Relaxed structures: amorphous Si83La17 oxynitride with 62% N

A learned potential made each cell by melting and quenching, and DFT then relaxed it at 0 K.

A cell of the glass, with its volume free (La7N37O23Si34), relaxed in r2SCAN+rVV10:
101
Lattice="10.7842 0 0 0 10.7842 0 0 0 10.7842" pbc="T T T"
N 9.606 0.962 0.041
N 6.154 3.997 0.05
Si 4.846 2.713 0.209
O 3.353 3.299 0.425
N 1.244 7.784 0.392
N 1.527 0.283 0.713
O 5.447 7.223 0.958
La 3.338 9.459 1.034
Si 6.393 0.263 1.142
Si 2.234 4.43 1.058
N 8.038 5.875 1.096
Si 6.634 8.323 1.097
N 5.286 1.536 1.305
Si 7.205 4.395 1.435
Si 9.023 1.624 1.632
N 3.348 5.583 1.571
N 5.674 9.638 1.635
Si 0.54 7.957 1.913
N 7.886 0.338 2.043
N 8.172 3.102 1.951
O 1.224 3.829 2.097
Si 0.709 0.274 2.216
N 10.557 9.511 2.23
N 7.869 8.335 2.43
Si 8.564 6.754 2.537
N 10.362 1.442 2.627
N 10.259 6.724 2.571
Si 8.888 9.782 2.615
N 6.057 4.906 2.801
Si 4.339 5.358 2.868
O 1.995 0.27 3.307
N 1.664 7.635 3.314
La 5.584 2.422 3.515
La 10.29 3.615 3.577
O 4.441 6.777 3.729
O 3.876 4.146 3.913
Si 0.372 6.805 4.08
N 3.728 9.22 4.104
N 8.077 6.191 4.167
Si 3.107 7.688 4.223
O 8.888 10.121 4.236
La 6.188 9.366 4.436
Si 6.638 5.335 4.476
Si 2.931 10.609 4.563
O 4.382 0.7 4.781
O 0.706 5.399 4.764
O 6.7 3.802 4.987
N 10.218 7.726 5.159
Si 9.482 9.253 5.49
Si 8.7 7.038 5.624
N 9.009 3.317 5.725
N 6.689 1.401 5.85
O 0.813 2.811 5.782
N 3.012 6.985 5.835
La 2.55 4.267 5.894
O 2.132 0.08 5.962
N 6.096 5.968 6.114
N 8.019 8.557 6.104
Si 7.465 2.897 6.177
Si 5.082 1.195 6.28
O 5.323 8.423 6.405
N 10.471 10.111 6.54
Si 4.691 6.949 6.557
N 4.126 2.485 6.676
Si 10.303 3.094 6.731
N 8.832 6.013 6.987
Si 1.291 10.212 7.246
Si 7.239 5.48 7.447
O 4.957 10.709 7.359
Si 2.475 7.403 7.536
O 9.785 1.867 7.663
N 6.975 3.825 7.67
Si 9.938 0.299 7.81
N 2.503 9.123 7.773
N 0.043 4.282 7.931
Si 10.243 5.91 8.021
N 3.968 6.699 8.091
N 0.975 6.843 8.22
Si 3.686 2.311 8.264
O 2.581 3.522 8.414
La 6.715 9.011 8.365
Si 3.733 10.173 8.378
O 8.507 10.68 8.496
N 0.543 0.053 8.729
O 3.037 0.845 8.699
O 7.067 6.165 8.983
Si 6.549 3.235 9.222
Si 1.151 3.826 9.199
N 5.021 2.469 9.299
O 7.834 2.339 9.533
N 9.78 6.364 9.647
O 4.464 9.452 9.612
Si 8.262 0.837 9.849
O 0.805 2.476 9.965
Si 0.727 6.655 10.051
O 6.878 0.137 10.336
Si 0.531 0.887 10.277
N 1.501 5.08 10.339
La 4.462 5.886 10.269
Si 8.217 6.667 10.29
N 7.612 8.231 10.467

A cell of the glass, with its volume free (La7N37O23Si34), relaxed in r2SCAN+rVV10:
101
Lattice="10.9207 0 0 0 10.9207 0 0 0 10.9207" pbc="T T T"
La 10.539 5.627 0.229
N 7.392 4.265 0.259
Si 4.189 4.957 0.261
Si 6.139 10.798 0.508
N 4.426 10.199 0.576
N 1.142 8.01 0.662
O 8.567 1.906 0.949
Si 2.407 6.985 1.193
N 6.404 7.558 1.291
Si 0.584 9.574 1.294
N 4.991 5.107 1.808
Si 6.642 4.451 1.873
N 2.03 10.358 1.89
N 1.659 5.725 2.028
Si 3.611 9.563 1.991
Si 5.104 6.912 2.132
N 3.61 7.845 2.084
O 6.662 10.713 2.062
O 10.223 9.49 2.226
O 6.734 2.91 2.406
Si 8.242 2.215 2.533
N 9.927 6.116 2.623
La 8.277 8.494 2.643
N 3.146 1.995 2.848
Si 1.825 0.826 2.993
O 0.325 1.3 3.096
O 9.293 3.395 3.071
N 7.419 5.303 3.208
Si 0.589 6.313 3.204
O 4.574 9.895 3.265
O 8.232 1.065 3.619
Si 9.094 4.954 3.565
Si 6.042 10.674 3.58
La 3.063 4.28 3.683
O 5.33 6.7 3.779
N 0.996 7.75 4.093
O 5.381 1.036 4.344
Si 3.765 1.389 4.371
N 2.489 0.259 4.489
O 1.092 5.36 4.515
Si 6.334 5.559 4.523
N 6.882 9.538 4.457
O 5.493 4.162 4.825
N 9.108 8.191 5.106
La 9.948 1.32 5.161
N 9.504 5.169 5.23
Si 10.821 8.432 5.237
Si 1.642 6.692 5.429
O 0.302 10.008 5.491
N 3.233 6.234 5.649
La 4.849 8.338 5.635
N 3.66 2.431 5.762
N 6.98 6.377 5.839
Si 8.686 6.553 5.83
Si 7.895 9.362 5.82
Si 1.88 10.448 5.836
N 0.83 3.089 6.045
Si 5.198 3.169 6.243
O 8.568 10.713 6.396
Si 10.404 4.066 6.506
N 0.519 7.433 6.516
N 2.891 9.299 6.533
Si 2.122 2.344 6.828
N 9.173 2.997 6.873
N 6.433 2.36 7.028
Si 3.906 5.736 7.116
N 6.884 8.822 7.108
N 1.918 0.628 7.203
O 4.671 4.332 7.199
N 8.854 6.915 7.474
O 10.843 5.175 7.667
N 5.066 6.89 7.749
Si 6.997 7.198 7.705
Si 7.779 3.126 7.758
Si 10.504 6.775 7.774
Si 2.909 10.272 7.925
La 6.872 0.159 8.257
O 2.461 2.937 8.349
O 7.478 4.606 8.435
N 2.88 5.701 8.477
N 4.374 10.706 8.727
O 8.024 2.277 9.245
O 0.067 7.496 9.216
Si 2.32 4.283 9.328
Si 4.214 6.559 9.33
N 2.43 9.266 9.347
N 7.292 6.967 9.544
Si 6.904 5.283 9.798
N 5.263 5.32 9.944
O 4.897 8.117 9.947
Si 4.05 9.536 9.931
O 0.832 4.384 9.98
Si 0.967 8.668 9.992
N 6.992 9.719 10.445
La 3.491 1.537 10.633
Si 6.547 8.098 10.602
O 0.162 9.979 10.618
N 3.223 3.695 10.721
N 6.038 1.467 10.811
Si 7.448 2.46 10.783
N 3.277 6.376 10.851

A cell of the glass, with its volume free (La7N37O23Si34), relaxed in r2SCAN+rVV10:
101
Lattice="10.8975 0 0 0 10.8975 0 0 0 10.8975" pbc="T T T"
Si 8.681 3.7 0.013
N 4.413 1.941 0.121
N 10.115 2.836 0.217
N 7.417 2.533 0.274
Si 9.187 8.586 0.589
La 1.726 9.964 0.552
N 6.448 10.89 0.739
O 2.446 7.409 1.036
N 8.683 4.909 1.205
O 7.836 8.144 1.344
La 9.024 0.986 1.524
N 1.919 1.401 1.607
Si 3.545 1.546 1.631
N 10.507 8.745 1.581
La 0.135 5.954 1.894
O 4.074 10.813 1.964
Si 5.663 10.46 2.136
O 5.618 8.808 2.33
Si 7.811 4.715 2.597
Si 6.961 7.821 2.658
N 6.77 6.17 2.863
N 4.096 2.447 2.967
Si 1.214 0.973 3.096
N 6.404 3.756 3.105
N 1.376 10.156 3.072
N 10.534 1.719 3.234
La 3.258 8.462 3.187
Si 0.023 9.12 3.228
N 6.36 0.646 3.314
O 0.647 4.333 3.26
Si 5.718 2.29 3.507
O 9.652 9.947 3.795
Si 10.471 3.328 3.924
N 8.892 4.168 3.89
Si 5.733 5.232 3.89
N 0.744 7.645 3.902
O 7.494 8.581 3.96
N 4.154 5.681 4.148
O 2.101 1.474 4.509
Si 3.483 2.328 4.56
N 4.416 9.98 4.838
Si 5.68 0.154 4.927
La 9.145 0.727 5.23
N 5.088 1.83 5.2
N 6.632 5.132 5.409
Si 1.448 7.387 5.428
O 10.555 2.893 5.507
Si 8.139 4.24 5.46
O 3.03 7.993 5.492
Si 7.177 8.812 5.544
O 3.083 3.561 5.576
Si 3.36 5.228 5.563
O 1.835 5.834 5.77
N 5.789 7.835 5.883
N 6.961 10.487 5.906
O 7.779 2.733 6.039
Si 4.372 8.809 6.057
O 8.499 8.114 6.25
O 0.013 10.78 6.21
Si 5.932 6.253 6.504
N 9.081 5.112 6.559
O 0.818 8.249 6.631
La 1.141 1.998 6.987
N 4.377 5.627 6.966
Si 8.691 6.738 7.071
Si 0.645 9.739 7.266
La 6.159 2.2 7.471
N 4.315 9.215 7.702
N 7.105 6.452 7.824
N 1.882 10.667 7.871
Si 9.926 4.898 8.073
N 10.026 6.628 8.098
N 0.437 4.095 8.31
O 3.907 1.221 8.482
Si 3.366 10.429 8.51
N 10.019 1.26 8.623
Si 4.349 5.206 8.649
N 10.469 9.328 8.578
Si 7.198 5.127 8.845
N 3.261 3.929 8.986
N 5.794 4.315 8.985
Si 10.621 7.736 9.162
O 6.48 0.622 9.345
N 8.645 4.428 9.264
Si 4.546 8.452 9.275
Si 9.833 10.656 9.381
Si 1.605 4.051 9.465
N 3.953 6.749 9.542
O 1.298 7.614 9.608
Si 3.387 2.308 9.66
O 6.14 8.721 9.731
N 1.664 2.316 9.829
Si 10.881 1.884 10.01
N 3.603 9.657 10.035
Si 6.886 10.087 10.188
Si 2.448 6.777 10.441
N 8.592 9.925 10.399
O 9.681 7.419 10.468
O 1.682 5.279 10.61
O 10.783 0.297 10.733
Si 6.149 1.541 10.84

A cell of the glass, with its volume free (La7N37O23Si34), relaxed in r2SCAN+rVV10:
101
Lattice="10.8845 0 0 0 10.8845 0 0 0 10.8845" pbc="T T T"
La 10.058 1.908 0.094
N 0.518 4.764 0.104
N 1.793 1.827 0.222
Si 1.568 6.089 0.165
O 5.722 6.378 0.215
Si 7.295 7.033 0.218
Si 5.307 2.704 0.324
Si 4.197 5.739 0.294
N 8.715 5.949 0.347
N 4.323 4.064 0.527
O 6.868 2.459 0.826
O 4.679 1.246 0.881
N 7.446 10.549 1.138
N 2.799 6.228 1.413
O 2.707 10.54 1.634
Si 1.823 1.035 1.721
N 7.693 7.673 1.734
O 0.304 0.459 1.952
Si 7.356 1.3 1.958
Si 8.786 6.36 2.108
N 8.983 1.675 2.285
Si 7.729 9.26 2.355
La 3.032 4.064 2.786
Si 2.492 7.217 2.812
N 9.379 9.634 2.803
O 5.582 3.918 2.868
O 10.098 7.036 2.877
N 3.889 8.248 2.851
Si 2.845 9.624 2.95
Si 9.906 0.404 2.968
N 1.39 8.592 3.016
N 2.172 1.962 3.051
N 8.207 5.14 3.134
Si 10.569 8.529 3.375
N 6.557 1.365 3.474
Si 6.632 5.036 3.608
O 5.702 6.371 3.595
N 6.546 9.182 3.579
Si 5.374 7.982 3.654
Si 5.772 2.715 4.027
N 2.206 6.204 4.059
O 0.363 4.166 4.304
N 3.232 10.488 4.327
Si 2.848 1.229 4.394
La 9.299 3.089 4.523
N 10.186 0.75 4.588
N 4.273 2.298 4.688
N 6.559 3.957 5.049
Si 1.351 5.193 5.036
O 10.466 8.865 5.086
O 4.96 8.126 5.297
La 5.653 10.652 5.295
O 2.675 4.34 5.547
Si 9.987 10.45 5.757
N 2.252 1.719 5.971
Si 3.404 2.995 6.03
La 2.066 8.35 6.021
O 0.518 6.019 6.22
N 8.419 10.202 6.47
Si 6.059 4.4 6.634
O 6.251 6.06 6.61
Si 5.135 7.282 6.684
O 9.379 4.463 6.895
O 2.851 10.223 7.042
Si 1.773 0.532 7.103
N 0.135 10.745 7.142
N 4.605 3.47 7.161
N 3.693 6.8 7.213
N 6.329 1.035 7.289
O 8.857 1.984 7.279
La 8.47 7.82 7.3
Si 7.943 0.588 7.547
Si 10.815 5.127 7.499
O 5.973 8.441 7.588
O 1.026 4.04 7.839
N 6.926 3.726 7.942
Si 8.617 3.45 8.024
Si 5.74 2.417 8.053
N 1.63 7.883 8.346
O 1.938 1.386 8.504
Si 3.098 7.206 8.723
N 9.9 8.681 8.719
Si 10.231 10.323 8.725
N 10.253 6.13 8.771
N 8.523 0.093 9.171
Si 0.231 7.63 9.185
Si 5.663 8.769 9.218
La 2.548 3.543 9.427
N 9.283 3.656 9.526
O 4.244 8.128 9.52
N 5.01 2.124 9.565
N 5.824 10.356 9.761
N 2.986 5.941 9.9
N 7.201 8.325 9.939
O 3.24 10.686 9.943
Si 1.797 0.562 9.953
N 0.283 10.805 9.994
Si 9.873 5.109 10.206
Si 4.63 0.543 10.256
Si 7.447 10.146 10.328
O 0.693 7.447 10.78

A cell of the glass, with its volume free (La7N37O21Si33), relaxed in r2SCAN+rVV10:
98
Lattice="10.689 0 0 0 10.689 0 0 0 10.689" pbc="T T T"
N 5.619 2.045 0.123
N 0.927 8.452 0.293
Si 3.992 2.224 0.373
Si 7.521 9.674 0.59
N 9.276 4.261 0.694
Si 2.233 7.597 0.945
N 8.967 8.857 0.966
N 7.621 0.536 1.101
Si 6.352 7.075 1.133
Si 10.551 3.173 1.205
Si 4.747 9.557 1.203
N 3.672 3.502 1.311
N 6.266 8.748 1.349
O 5.044 6.224 1.486
Si 6.249 1.354 1.567
N 3.37 8.673 1.67
N 1.052 4.119 1.972
N 7.677 6.505 1.997
Si 8.807 5.234 2.132
N 10.085 6.413 2.188
N 5.026 0.288 2.294
O 2.075 6.637 2.277
Si 8.949 7.726 2.267
N 9.912 2.047 2.369
Si 2.511 3.202 2.467
N 2.002 1.559 2.594
O 6.994 2.476 2.555
Si 0.816 5.67 2.623
Si 8.484 2.518 3.22
Si 0.54 1.595 3.427
La 2.399 9.892 3.54
N 8.746 4.236 3.551
La 4.197 6.485 3.739
O 8.972 8.344 3.74
Si 5.316 0.506 4.018
N 2.86 3.936 4.034
O 4.909 2.098 4.146
O 0.359 0.178 4.222
O 0.816 5.608 4.24
O 6.9 0.159 4.346
O 0.733 2.632 4.729
N 8.671 2.078 4.911
Si 4.193 3.304 4.929
O 5.221 4.623 4.978
N 4.303 10.293 4.991
Si 1.223 4.227 5.055
O 2.706 7.747 5.1
Si 8.909 3.817 5.27
N 6.31 7.044 5.382
Si 7.659 0.84 5.639
La 9.227 7.188 5.566
Si 6.202 5.445 6.048
N 10.349 4.39 6.067
O 0.359 8.594 6.113
N 7.658 4.533 6.207
O 6.451 1.704 6.253
O 2.153 4.703 6.319
Si 1.888 8.096 6.476
La 0.098 0.541 6.552
N 4.012 2.867 6.607
Si 4.242 10.066 6.641
O 2.575 9.692 6.845
N 8.441 10.501 6.792
Si 6.08 7.527 7.047
Si 5.368 2.089 7.39
Si 2.759 3.698 7.443
N 5.727 5.939 7.631
N 5.162 8.886 7.553
Si 10.603 3.828 7.711
N 1.321 2.734 7.848
Si 7.735 3.881 7.817
N 7.744 7.836 7.753
N 4.749 0.561 7.877
N 1.984 7.292 7.933
N 9.182 2.905 7.998
Si 8.279 9.468 8.15
N 6.326 3.077 8.395
N 3.089 4.644 8.766
O 0.896 0.419 8.876
Si 1.963 5.926 8.934
Si 5.501 10.033 8.912
N 0.337 5.03 8.957
N 8.107 5.07 8.985
O 9.69 9.324 9.029
Si 7.818 6.743 9.104
La 2.431 9.406 9.319
Si 1.358 1.879 9.363
N 7.186 9.994 9.411
La 7.976 1.822 9.871
La 5.074 4.899 9.88
Si 9.601 5.248 9.89
O 2.87 1.682 10.001
N 9.317 6.918 9.953
O 6.541 6.925 10.155
N 4.545 9.912 10.267
O 2.629 6.564 10.39
Si 10.045 8.388 10.403
O 0.325 2.395 10.523

A cell of the glass, with its volume free (La7N37O23Si34), relaxed in r2SCAN+rVV10:
101
Lattice="10.8818 0 0 0 10.8818 0 0 0 10.8818" pbc="T T T"
La 4.864 4.134 0.003
Si 9.245 5.065 0.338
Si 1.971 5.729 0.303
N 3.576 8.75 0.634
Si 2.635 10.176 0.793
N 1.162 2.618 0.905
N 3.492 6.305 0.902
N 9.143 3.569 0.997
Si 5.349 0.527 1.074
N 9.843 0.943 1.068
Si 8.785 8.09 1.127
N 10.023 9.179 1.144
O 3.7 0.435 1.193
Si 10.412 2.549 1.334
N 9.36 6.478 1.391
N 5.845 2.09 1.523
O 1.136 5.56 1.686
O 1.406 10.175 1.9
N 6.369 10.336 1.891
Si 10.624 10.576 1.888
Si 3.832 7.614 1.992
O 5.429 7.578 2.131
O 4.582 4.252 2.292
La 0.704 7.669 2.57
N 7.854 8.113 2.586
Si 6.339 8.837 2.626
La 7.972 1.33 2.733
Si 5.365 2.949 2.903
La 2.18 3.805 2.977
Si 8.671 6.64 2.999
O 10.445 2.706 3.139
O 7.841 5.322 3.304
N 3.026 8.01 3.381
N 10.343 0.087 3.599
O 4.102 2.361 3.749
O 3.756 10.719 3.741
N 9.879 7.069 4.041
N 6.621 3.025 4.061
Si 0.134 1.594 4.242
N 1.746 1.834 4.237
N 5.57 8.878 4.288
Si 3.741 9.193 4.322
Si 3.228 1.197 4.439
Si 7.054 4.578 4.492
N 5.766 5.668 4.843
N 8.052 10.737 5.123
Si 9.764 10.63 5.231
Si 5.864 7.362 5.25
N 2.811 4.911 5.453
Si 6.745 9.733 5.513
O 0.042 4.828 5.648
Si 10.285 7.608 5.551
N 1.136 7.26 5.654
O 8.15 4.396 5.752
N 10.669 9.29 5.834
N 10.359 1.349 5.862
Si 4.349 5.514 5.902
N 7.245 8.121 5.876
N 2.974 9.515 5.851
O 3.618 1.205 6.043
Si 1.423 5.651 6.123
N 4.559 7.223 6.34
Si 1.454 8.807 6.335
Si 9.468 5.1 6.428
N 5.733 10.568 6.522
Si 4.079 10.606 6.734
La 7.328 1.745 6.798
N 9.343 6.771 6.762
Si 8.01 7.747 7.348
La 3.196 3.188 7.531
N 4.753 4.945 7.514
Si 10.653 1.541 7.709
O 9.662 4.306 7.818
N 1.303 5.669 7.897
Si 5.018 6.62 7.894
O 0.87 0.316 7.984
N 1.554 8.666 8.069
O 8.554 9.029 8.127
O 5.371 1.952 8.199
N 9.1 1.284 8.299
N 6.721 7.001 8.3
N 3.583 10.704 8.36
N 0.788 2.867 8.666
Si 0.159 4.508 8.705
Si 1.949 7.108 8.716
Si 1.961 10.23 8.713
N 3.713 7.143 8.945
Si 4.502 1.032 9.246
N 3.411 2.156 9.871
Si 7.107 6.846 9.943
La 8.824 10.53 9.852
O 10.49 5.15 10.099
N 2.472 4.448 10.245
O 5.587 0.361 10.3
Si 1.889 2.834 10.292
O 7.837 5.458 10.35
O 1.433 7.029 10.278
O 1.774 10.387 10.305
O 5.632 6.783 10.6
Si 4.091 7.413 10.554
O 7.897 8.129 10.613
